Relaxed crystal structures

HfTaCo4 (F-43m), relaxed in r2SCAN:
{"group": "F-43m", "cell": {"a": 6.816}, "sites": [["Hf", "4a", 0, 0, 0], ["Ta", "4c", 0.25, 0.25, 0.25], ["Co", "16e", 0.6248, 0.6248, 0.6248]]}

ScHfCo4 (F-43m), relaxed in r2SCAN:
{"group": "F-43m", "cell": {"a": 6.882}, "sites": [["Hf", "4a", 0, 0, 0], ["Sc", "4c", 0.25, 0.25, 0.25], ["Co", "16e", 0.6251, 0.6251, 0.6251]]}

ScHfCo4 (F-43m), no spin, relaxed in r2SCAN:
{"group": "F-43m", "cell": {"a": 6.783}, "sites": [["Hf", "4a", 0, 0, 0], ["Sc", "4c", 0.25, 0.25, 0.25], ["Co", "16e", 0.6248, 0.6248, 0.6248]]}

FeCo4Si (P3m1), relaxed in r2SCAN:
{"group": "P3m1", "cell": {"a": 3.964, "c": 4.847}, "sites": [["Fe", "1a", 0, 0, 0], ["Co", "1b", "1/3", "2/3", 0.1712], ["Si", "1c", "2/3", "1/3", 0.3317], ["Co", "1a", 0, 0, 0.4954], ["Co", "1b", "1/3", "2/3", 0.6717], ["Co", "1c", "2/3", "1/3", 0.8299]]}

TaFeCo4 (P3m1), relaxed in r2SCAN:
{"group": "P3m1", "cell": {"a": 4.112, "c": 5.028}, "sites": [["Fe", "1a", 0, 0, 0], ["Co", "1b", "1/3", "2/3", 0.1625], ["Ta", "1c", "2/3", "1/3", 0.3556], ["Co", "1a", 0, 0, 0.5197], ["Co", "1b", "1/3", "2/3", 0.6759], ["Co", "1c", "2/3", "1/3", 0.8546]]}

TaMnCo4 (P3m1), relaxed in r2SCAN:
{"group": "P3m1", "cell": {"a": 4.132, "c": 5.051}, "sites": [["Mn", "1a", 0, 0, 0], ["Co", "1b", "1/3", "2/3", 0.1626], ["Ta", "1c", "2/3", "1/3", 0.3438], ["Co", "1a", 0, 0, 0.514], ["Co", "1b", "1/3", "2/3", 0.6766], ["Co", "1c", "2/3", "1/3", 0.8392]]}

TaFeCo4 (P4/mmm), relaxed in r2SCAN:
{"group": "P4/mmm", "cell": {"a": 2.902, "c": 8.81}, "sites": [["Ta", "1a", 0, 0, 0], ["Co", "2h", 0.5, 0.5, 0.1879], ["Co", "2g", 0, 0, 0.344], ["Fe", "1d", 0.5, 0.5, 0.5]]}

FeCo4Ir (P4/mmm), relaxed in r2SCAN:
{"group": "P4/mmm", "cell": {"a": 2.84, "c": 8.798}, "sites": [["Ir", "1a", 0, 0, 0], ["Co", "2h", 0.5, 0.5, 0.1826], ["Co", "2g", 0, 0, 0.3393], ["Fe", "1d", 0.5, 0.5, 0.5]]}

Co4IrPt (P4/mmm), relaxed in r2SCAN:
{"group": "P4/mmm", "cell": {"a": 2.879, "c": 9.038}, "sites": [["Ir", "1a", 0, 0, 0], ["Co", "2h", 0.5, 0.5, 0.1777], ["Co", "2g", 0, 0, 0.315], ["Pt", "1d", 0.5, 0.5, 0.5]]}

Co4RhIr (P4/mmm), relaxed in r2SCAN:
{"group": "P4/mmm", "cell": {"a": 2.874, "c": 8.921}, "sites": [["Ir", "1a", 0, 0, 0], ["Co", "2h", 0.5, 0.5, 0.1799], ["Co", "2g", 0, 0, 0.323], ["Rh", "1d", 0.5, 0.5, 0.5]]}
